Orthorhombic Nb4Cu from first principles

This crystal was derived from Nb4Au (Fmmm; itself a constructed crystal) by replacing Au by Cu.

We optimised the atoms and lattice with plane-wave r2SCAN in VASP, keeping the symmetry. For comparison we relaxed it with PBEsol (VASP) and the machine-learned potential MACE-MPA-0.

Computing times, on virtual CPUs of a shared AMD EPYC server
Method | k-points | One run
r2SCAN (VASP) | 14×14×14 | 4.3 min on 16 CPUs
PBEsol (VASP) | 14×14×14 | 3.7 min on 6 CPUs
MACE-MPA-0 | n/a | under 1 s on 1 CPU
One run is the wall time to compute the 5-atom cell from scratch, at fixed geometry with those k-points, plus any analysis of its bands, orbitals and charges, which differs between methods.

The density of states is a broadened average over interpolated bands, and can be 20% or more from the value at the Fermi level itself. The k-mesh alone can make changes of about 3% in the density of states, so its trend here is hardly resolved.

The crystal is orthorhombic (Fmmm). Its primitive cell in POSCAR format:
Nb4Cu
1.0
0 1.7075 2.1609
0 -1.7075 2.1609
11.3785 1.7075 0
Nb Cu
4 1
Direct
0.8035 0.1965 0.3929
0.1965 0.8035 0.6071
0.5912 0.4088 0.8175
0.4088 0.5912 0.1825
0 0 0

Property | r2SCAN | PBEsol | MACE-MPA-0
Formation energy (eV/atom) | 0.026 | 0.027 | 0.022
Volume per atom (Å³) | 16.79 | 16.36 | 17.20
Bulk modulus (GPa) | n/a | n/a | 161
Density of states at E_F (states/eV per atom) | 0.87 | 0.88 | n/a

It has no band gap in r2SCAN, and the states at the Fermi level are mainly Nb d.

At 0 K, MACE-MPA-0 finds no imaginary vibration in a supercell of 80 atoms. In r2SCAN it is unstable against its elements.